Relaxed structures: amorphous Sn33In30Ga20Zn17 oxide

A learned potential made each cell by melting and quenching, and DFT then relaxed it at 0 K.

A cell of the glass, with its volume free (Ga8In12O63Sn13Zn7), relaxed in r2SCAN+rVV10:
103
Lattice="10.9395 0 0 0 10.9395 0 0 0 10.9395" pbc="T T T"
In 10.06 3.109 0.133
O 1.011 4.056 0.319
In 8.477 0.281 0.356
O 6.271 4 0.352
O 7.847 6.779 0.449
O 4.076 8.777 0.506
Ga 0.918 7.736 0.71
O 3.533 2.982 0.761
Zn 2.63 10.285 0.831
Ga 5.513 10.049 0.893
O 10.152 1.274 1.144
Zn 8.829 8.134 1.168
Ga 7.329 5.244 1.285
O 4.244 0.297 1.393
O 8.953 4.39 1.429
O 3.615 5.658 1.503
Sn 4.843 7.261 1.823
O 1.389 9.193 1.833
O 7.127 0.758 2.04
O 6.272 8.751 2.001
O 8.959 9.779 2.04
O 0.587 6.614 2.131
Sn 3.79 1.901 2.405
In 1.875 4.898 2.364
In 10.904 10.668 2.443
O 6.228 5.913 2.638
O 1.942 0.968 2.734
O 0.235 3.784 3.144
Ga 7.111 2.099 3.242
Ga 9.582 4.641 3.177
O 3.713 8.127 3.238
O 5.397 2.713 3.284
In 7.238 10.043 3.38
O 2.885 3.238 3.626
O 8.333 3.366 3.822
O 8.949 6.304 3.757
In 1.519 7.753 3.779
Sn 1.121 2.246 4.106
O 10.537 0.952 4.163
O 2.285 5.847 4.193
O 10.751 9.154 4.2
O 5.296 10.468 4.281
In 7.004 6.014 4.625
O 7.736 8.827 4.927
O 7.276 1.254 4.986
Zn 4.795 3.337 5.033
Sn 4.348 8.762 5.043
Sn 9.487 7.84 5.167
O 5.362 7.027 5.409
O 2.424 8.517 5.592
O 6.533 4.281 5.677
Zn 1.987 4.777 5.691
O 0.204 6.915 5.681
Sn 8.134 2.934 5.853
O 1.327 2.967 5.901
In 10.71 10.708 5.886
Ga 5.827 0.35 6
O 9.637 4.164 6.218
O 4.723 1.789 6.383
O 3.817 4.304 6.437
O 8.17 6.778 6.411
O 1.597 0.195 6.626
O 5.219 9.562 6.654
O 9.686 1.438 6.836
O 9.662 9.166 6.879
In 4.918 5.943 7.15
Sn 1.464 7.454 7.15
In 7.153 8.695 7.148
Zn 0.042 2.938 7.286
O 1.4 5.397 7.458
O 7.071 10.877 7.575
O 7.539 2.556 7.706
In 9.358 5.537 7.716
O 3.32 7.166 7.81
Sn 4.03 2.941 7.949
Ga 8.531 0.962 8.235
O 5.859 7.411 8.373
O 1.119 9.066 8.439
O 2.37 2.023 8.543
Sn 2.126 10.911 8.497
O 10.691 6.857 8.619
O 5.331 4.492 8.684
Zn 5.611 0.125 8.995
O 10.583 3.908 9
O 8.169 8.184 8.964
Sn 10.049 8.836 8.962
O 3.895 10.128 9.011
O 7.886 5.17 9.164
O 5.295 2.026 9.299
Sn 6.894 3.38 9.4
O 3.011 4.349 9.447
O 9.48 10.757 9.371
Sn 1.186 5.241 9.469
In 4.015 8.041 9.496
Ga 7.085 6.823 9.687
O 8.355 2.142 10.101
O 1.667 0.383 10.443
O 1.983 6.906 10.37
Zn 2.126 2.315 10.528
O 6.679 10.391 10.5
O 5.295 6.542 10.737
Sn 4.377 4.665 10.862
O 10.352 8.493 10.921

A cell of the glass, with its volume free (Ga8In12O62Sn13Zn6), relaxed in r2SCAN+rVV10:
101
Lattice="10.8654 0 0 0 10.8654 0 0 0 10.8654" pbc="T T T"
O 8.098 5.819 0.189
Sn 5.86 10.726 0.328
O 10.539 6.666 0.494
O 7.022 8.24 0.504
O 10.626 0.274 0.582
O 7.799 2.906 0.626
O 1.645 2.845 0.776
Zn 9.601 4.729 0.751
Ga 8.749 7.544 0.799
O 1.933 8.907 0.8
In 3.791 2.576 0.946
O 7.773 0.153 0.956
O 4.656 9.242 1.043
In 6.611 4.747 1.103
O 3.076 0.576 1.264
O 2.121 5.516 1.835
In 1.087 7.3 1.867
Zn 6.006 8.028 2.12
O 9.72 8.912 2.127
O 5.675 0.847 2.236
O 5.543 6.166 2.211
Sn 7.595 1.784 2.332
Sn 3.08 9.685 2.281
Ga 10.438 10.626 2.317
O 9.941 4.138 2.52
In 1.096 3.778 2.627
O 8.55 6.702 2.809
O 3.825 3.662 2.894
O 7.025 3.681 2.945
Sn 3.781 5.734 2.914
O 9.388 1.031 3.121
O 3.282 7.708 3.09
O 1.246 10.486 3.111
O 0.631 7.721 3.797
O 6.086 9.012 3.784
In 8.468 4.856 3.896
Sn 9.533 7.982 3.963
Sn 5.504 0.112 4.214
O 3.567 10.061 4.173
O 7.204 1.226 4.305
O 1.373 2.513 4.306
O 1.121 5.083 4.458
O 4.07 1.46 4.598
Sn 1.838 0.626 4.758
Ga 8.901 0.502 4.948
Sn 4.312 3.349 4.948
O 4.121 5.413 4.919
O 8.585 9.451 4.923
Zn 3.721 8.24 5.006
O 7.324 6.535 5.329
O 10.738 0.546 5.51
Ga 1.002 6.718 5.468
O 6.103 3.845 5.729
O 9.995 7.014 5.715
Sn 6.836 8.565 5.701
O 8.962 4.136 5.804
Sn 1.183 3.817 6.015
O 2.158 8.031 6.075
O 5.913 10.314 6.094
O 5.071 7.66 6.292
O 2.962 3.008 6.43
Sn 5.698 5.738 6.44
O 2.35 0.065 6.568
Zn 7.562 2.857 6.584
O 8.34 1.08 6.69
O 1.496 5.592 6.976
In 8.787 5.824 7.002
O 0.203 3.055 7.544
In 10.332 1.006 7.573
O 7.726 8.676 7.567
O 5.284 1.731 7.72
In 1.779 9.224 7.68
Zn 6.64 0.245 7.759
O 4.575 4.779 7.846
In 3.276 1.243 7.946
O 10.668 9.789 7.887
O 6.968 6.122 8.008
Ga 9.404 8.58 8.307
In 3.034 6.027 8.436
O 9.873 6.782 8.473
O 7.285 3.357 8.584
O 1.052 1.251 9.07
Sn 5.28 3.245 9.09
O 1.754 7.682 9.128
O 8.902 0.989 9.248
O 2.981 10.22 9.182
O 3.173 2.813 9.342
In 6.48 7.835 9.288
O 4.486 7.263 9.386
O 6.24 10.014 9.363
Sn 1.13 3.202 9.638
Ga 0.382 6.524 9.633
O 1.587 5.132 9.708
Ga 8.504 2.709 9.803
O 10.073 3.673 10.052
O 9.224 8.839 10.148
Zn 3.428 8.555 10.246
O 5.249 1.634 10.541
Ga 9.075 10.607 10.579
In 1.661 0.119 10.686
O 4.953 4.209 10.863

A cell of the glass, with its volume free (Ga8In12O63Sn13Zn7), relaxed in r2SCAN+rVV10:
103
Lattice="10.8863 0 0 0 10.8863 0 0 0 10.8863" pbc="T T T"
O 6.346 3.088 0.143
Zn 7.88 4.554 0.067
In 2.293 4.644 0.318
Zn 10.192 6.077 0.363
O 3.711 8.105 0.356
In 8.15 1.774 0.476
O 10.212 1.151 0.675
O 1.172 6.359 0.845
Ga 7.598 9.654 0.765
O 1.877 2.615 0.919
Zn 1.818 8.181 0.894
Sn 5.369 6.956 1.099
Ga 10.83 10.341 1.071
O 4.131 5.283 1.222
Sn 10.872 2.922 1.453
O 8.911 3.534 1.58
Ga 5.448 3.885 1.599
O 6.737 5.42 1.569
O 6.887 8.253 1.822
In 2.894 1.148 1.923
O 1.576 10.354 1.892
O 9.293 9.605 1.97
O 7.476 0.583 2.065
O 4.696 0.162 2.292
O 9.409 6.064 2.259
O 4.09 2.87 2.476
O 4.591 7.692 2.842
O 1.505 8.033 2.85
O 1.01 4.273 2.892
O 6.595 3.246 3.01
Ga 8.026 4.576 3.022
O 10.638 1.917 3.208
In 0.506 6.302 3.243
In 8.408 7.734 3.174
Ga 4.784 9.482 3.226
Sn 6.081 1.312 3.446
In 9.156 0.391 3.48
In 3.187 4.184 3.826
Sn 1.612 9.685 3.923
O 2.378 0.618 4.016
O 6.207 10.101 4.157
O 4.789 5.349 4.424
O 9.041 3.837 4.528
O 7.522 5.959 4.454
Ga 3.987 7.148 4.512
O 10.039 7.408 4.481
O 10.633 10.259 4.492
Sn 0.176 3.29 4.661
O 3.548 9.107 4.683
O 7.742 1.277 4.762
O 2.41 6.24 4.804
O 4.798 1.786 4.93
O 8.298 9.016 5.122
O 2.069 3.197 5.216
O 0.208 5.24 5.353
Zn 2.854 1.486 5.61
O 5.378 7.579 5.826
O 1.318 8.706 5.836
In 9.161 5.81 5.925
Sn 10.162 8.9 5.929
O 10.36 1.929 6.02
Sn 6.026 5.536 5.986
Sn 6.55 9.223 5.952
Sn 8.429 2.608 6.156
O 6.548 3.587 6.364
Sn 1.328 6.533 6.575
Sn 5.485 1.813 6.773
O 5.359 10.592 6.784
In 3.232 9.374 6.929
O 3.651 2.688 7.221
O 9.269 4.105 7.227
O 7.474 6.272 7.208
O 10.319 7.247 7.185
O 2.45 0.375 7.307
Zn 0.478 0.861 7.289
O 10.159 10.233 7.447
O 7.391 1.449 7.523
O 4.668 5.473 7.546
O 2.726 7.47 7.668
Ga 3.235 4.386 7.897
O 1.479 4.964 7.868
O 7.364 8.906 7.87
Zn 4.386 7.166 8.662
O 4.43 9.192 8.711
O 5.175 1.472 8.835
O 0.957 2.042 8.755
In 10.493 3.696 8.819
In 6.382 10.522 8.857
Sn 2.959 1.694 9.04
Sn 7.633 7.117 9.021
Zn 6.775 2.698 9.134
In 9.711 9.638 9.314
O 3.289 3.663 9.633
O 8.605 2.991 9.682
O 8.881 5.767 9.826
O 5.865 6.793 9.953
O 8.173 0.013 10.136
O 8.47 8.344 10.365
Ga 4.117 9.724 10.48
O 3.139 0.403 10.57
O 0.419 9.244 10.562
O 0.143 4.234 10.747
O 5.907 9.972 10.824

A cell of the glass, with its volume free (Ga8In12O63Sn13Zn7), relaxed in r2SCAN+rVV10:
103
Lattice="10.9707 0 0 0 10.9707 0 0 0 10.9707" pbc="T T T"
Ga 10.031 1.588 0.207
O 3.264 5.934 0.246
O 7.243 9.083 0.196
O 7.347 5.214 0.339
Sn 5.296 5.332 0.318
O 3.875 0.394 0.368
O 0.871 1.727 0.425
O 1.534 9.801 0.355
O 9.393 3.266 0.579
O 6.977 1.09 0.652
Sn 10.247 5.093 0.877
O 0.25 7.023 1.001
In 5.086 1.923 1.125
Sn 10.703 9.222 1.058
Ga 5.86 8.354 1.2
Sn 3.276 9.647 1.346
O 9.678 0.138 1.376
O 1.071 4.494 1.355
Sn 7.675 10.463 1.747
O 5.722 6.686 1.85
Ga 1.448 2.732 1.852
O 5.529 3.962 1.892
Sn 2.057 6.286 1.872
O 3.207 2.682 1.98
O 8.935 8.611 2.098
O 3.138 7.921 2.38
O 5.76 9.824 2.383
In 7.396 4.758 2.537
O 9.264 5.7 2.476
O 3.317 5.263 3.009
O 0.397 8.954 2.97
O 2.769 10.668 3.009
O 8.003 2.861 3.072
Ga 4.221 3.585 3.25
Sn 10.045 7.388 3.309
O 5.103 1.759 3.358
O 0.464 2.322 3.354
O 7.965 0.324 3.55
O 0.848 6.359 3.549
Sn 9.52 1.668 3.588
In 4.628 6.721 3.768
In 4.564 10.775 4.082
O 6.672 5.818 4.172
Zn 6.751 1.82 4.36
In 1.291 10.191 4.48
O 10.34 0.027 4.557
O 4.697 8.602 4.708
O 4.656 4.356 4.881
O 9.649 2.934 5.192
O 9.995 6.88 5.23
Ga 1.104 6.694 5.355
O 6.072 0.091 5.499
In 0.684 2.987 5.573
O 3.128 6.55 5.563
O 3.082 10.611 5.707
O 8.357 8.915 5.759
O 6.841 3.008 5.947
O 1.279 8.517 5.917
In 6.318 8.995 5.949
Sn 6.323 4.973 6.001
Ga 9.273 10.501 5.973
O 2.73 2.887 6.051
Ga 3.243 4.732 6.098
O 1.177 5.016 6.213
O 0.831 1.071 6.458
O 6.606 6.95 6.5
In 3.356 8.466 6.534
O 8.472 0.984 6.81
Sn 8.668 7.087 6.785
O 8.256 5.061 6.947
Sn 8.612 3.03 6.956
Sn 2.733 1.026 7.13
Zn 6.321 0.813 7.273
O 4.718 4.72 7.376
O 4.993 9.104 7.575
O 10.155 10.024 7.556
O 4.609 1.613 7.804
O 10.496 3.193 7.777
O 10.505 6.953 7.88
Zn 10.604 1.076 7.987
In 0.71 8.815 8.224
In 0.441 5.012 8.266
O 2.451 7.695 8.399
O 2.012 10.526 8.439
O 8.006 7.949 8.584
O 7.589 2.869 8.742
Sn 3.958 3.367 8.673
O 2.305 2.211 8.843
O 2.512 4.926 8.751
O 6.956 10.599 8.765
Zn 8.79 9.899 9
In 6.012 8.668 9.305
Ga 3.354 6.516 9.432
O 9.548 0.847 9.6
O 5.237 6.524 9.587
Zn 9.394 7.183 9.685
Zn 7.451 1.22 9.757
O 9.904 5.338 9.902
Zn 8.138 4.062 10.054
O 10.223 8.902 10.093
In 2.167 0.614 10.215
O 4.925 3.472 10.383
O 4.475 8.705 10.959

A cell of the glass, with its volume free (Ga8In12O63Sn13Zn7), relaxed in r2SCAN+rVV10:
103
Lattice="10.9344 0 0 0 10.9344 0 0 0 10.9344" pbc="T T T"
O 5.668 3.625 0.026
O 3.162 5.316 0.168
In 9.513 6.477 0.169
Zn 6.676 7.854 0.285
O 8.296 1.773 0.774
O 1.092 9.863 0.812
O 3.095 2.851 0.979
O 8.627 4.707 0.981
O 7.383 9.792 1.095
O 5.332 0.842 1.376
Zn 6.624 2.413 1.45
Ga 4.435 4.434 1.358
O 5.721 5.918 1.498
O 7.986 7.247 1.607
O 2.946 7.531 1.6
O 0.843 4.525 1.809
O 10.652 7.293 1.817
O 0.477 1.731 2.34
Zn 3.954 1.648 2.454
In 1.491 6.429 2.546
Sn 0.879 10.668 2.532
Sn 6.198 10.345 2.606
Sn 7.428 5.401 2.658
O 4.763 9.014 2.655
O 9.869 10.029 2.66
Ga 1.602 3.165 2.786
O 5.427 3.259 2.779
O 2.824 0.122 2.875
O 3.369 5.152 2.962
Sn 9.224 8.091 3
In 4.608 6.979 3.082
O 7.425 0.908 3.322
Zn 9.928 2.791 3.315
O 8.23 3.645 3.359
O 7.556 9.205 3.845
O 2.94 2.525 3.878
O 8.736 6.341 3.928
O 1.451 9.181 3.922
Ga 8.855 10.807 4
O 6.019 5.681 4.167
Sn 3.476 9.769 4.273
O 0.523 3.551 4.44
O 10.005 1.259 4.499
In 6.981 2.538 4.516
In 4.172 4.108 4.605
O 1.25 6.365 4.637
O 5.382 10.59 4.624
O 3.851 7.905 4.909
O 9.884 8.363 4.944
Ga 0.735 8.075 5.291
In 1.691 1.789 5.466
O 2.774 0.039 5.813
O 5.508 2.976 5.77
Ga 8.85 6.862 5.755
Sn 6.746 9.697 5.868
O 8.519 10.627 5.868
Sn 0.813 4.844 6.028
Ga 9.484 1.231 6.293
O 2.505 3.544 6.3
Zn 6.232 5.317 6.311
O 4.331 5.421 6.287
O 8.067 2.383 6.575
O 8.043 5.403 6.56
O 10.47 6.443 6.676
O 7.479 7.99 6.653
O 0.265 1.075 6.865
In 3.478 7.242 6.901
O 1.566 8.456 6.91
O 10.715 3.679 7.346
O 6.16 10.91 7.329
O 1.964 5.739 7.45
O 4.393 8.995 7.534
Zn 8.869 4.058 7.564
In 6.194 2.118 7.678
In 2.623 10.214 7.764
Sn 3.648 4.341 7.992
O 5.88 4.354 8.176
O 4.236 2.379 8.336
In 0.587 6.959 8.451
Zn 8.079 7.818 8.531
In 0.558 2.117 8.661
O 3.981 6.308 8.842
O 1.27 0.153 9.031
Sn 5.444 9.905 9.02
O 2.162 3.443 9.168
O 8.231 3.593 9.352
O 9.961 8.1 9.481
O 7.318 9.343 9.452
O 3.801 10.856 9.519
O 1.843 8.289 9.59
O 6.354 0.974 9.684
O 9.704 0.128 9.776
Ga 6.748 4.709 9.764
O 7.582 6.432 9.875
Sn 0.255 9.717 10.037
O 0.282 5.696 10.143
In 4.332 1.782 10.359
O 10.895 2.847 10.535
O 5.01 8.424 10.473
Sn 7.932 0.1 10.583
Sn 3.362 7.298 10.564
Ga 9.141 3.206 10.923
Sn 1.48 4.212 10.852

A cell of the glass, with its volume free (Ga7In11O59Sn13Zn6), relaxed in r2SCAN+rVV10:
96
Lattice="10.6672 0 0 0 10.6672 0 0 0 10.6672" pbc="T T T"
Zn 10.07 9.822 0.065
O 3.735 8.083 0.24
O 9.942 3.054 0.273
O 1.318 10.221 0.287
O 2.347 2.065 0.393
O 7.091 4.597 0.376
O 3.8 5.239 0.599
O 1.113 7.227 0.719
O 4.149 0.164 0.921
O 7.329 1.708 0.859
O 4.949 2.761 0.905
O 9.135 5.908 1.431
O 1.345 4.395 1.608
O 6.575 9.997 1.633
O 6.753 7.287 1.664
O 9.505 8.839 1.713
Sn 2.263 0.499 1.784
In 4.568 6.989 1.817
In 3.28 3.581 1.927
Sn 5.687 1.152 1.994
Ga 10.4 7.143 1.958
Sn 10.485 3.27 2.219
O 0.334 1.297 2.393
O 5.591 5.297 2.75
Sn 7.656 5.436 2.785
Sn 7.68 8.764 2.797
O 8.66 3.582 2.907
O 3.449 1.669 2.965
O 1.556 9.852 3.154
O 0.773 6.652 3.433
O 3.799 8.07 3.483
O 8.412 10.435 3.747
O 3.378 4.501 3.781
O 8.505 7.134 3.758
O 6.024 1.54 3.875
Sn 10.405 10.618 3.885
O 0.623 3.65 4.066
Sn 1.842 8.175 4.3
Ga 1.718 5.111 4.388
O 6.415 9.056 4.431
O 7.181 4.685 4.652
Sn 5.178 4.789 4.714
Zn 4.042 1.699 4.839
Zn 8.352 3.123 4.851
O 0.026 8.934 4.973
Sn 6.889 0.257 5.243
O 9.941 1.378 5.164
O 2.458 6.54 5.333
Zn 9.524 7.395 5.415
Sn 4.735 8.494 5.364
O 5.227 6.552 5.589
O 2.228 1.431 5.667
Sn 0.614 2.667 5.942
O 2.835 8.975 5.875
O 4.879 10.653 5.862
O 4.718 3.245 5.983
O 7.363 1.996 6.188
O 9.568 3.72 6.294
O 1.826 4.252 6.292
O 0.172 6.472 6.7
O 7.993 10.223 6.79
In 2.919 0.016 7.041
Ga 1.984 6.101 7.095
O 8.564 7.257 7.126
O 6.639 4.964 7.33
O 5.48 8.236 7.405
Zn 6.316 3.067 7.468
In 8.672 5.028 7.543
In 8.892 1.272 7.62
In 3.305 3.558 7.647
Ga 5.416 6.305 7.568
O 0.267 1.645 7.729
O 3.707 5.613 7.748
Zn 7.437 8.659 7.664
Ga 10.242 7.292 8.269
O 3.013 1.587 8.409
O 8.047 2.975 8.7
O 3.124 9.467 8.712
O 1.612 6.824 8.828
O 4.989 3.276 9.045
O 1.676 3.962 9.049
O 0 8.835 9.135
O 5.62 0.273 9.309
O 9.365 5.967 9.306
In 5.026 8.808 9.45
O 5.76 6.374 9.524
In 0.75 2.196 9.65
O 9.227 0.547 9.673
O 7.252 8.637 9.664
Sn 4.198 1.547 10.014
Sn 1.897 8.525 9.981
Ga 5.343 4.658 10.308
In 7.397 10.613 10.398
In 1.73 5.425 10.458
In 7.736 6.643 10.459
Ga 8.111 3.088 10.558
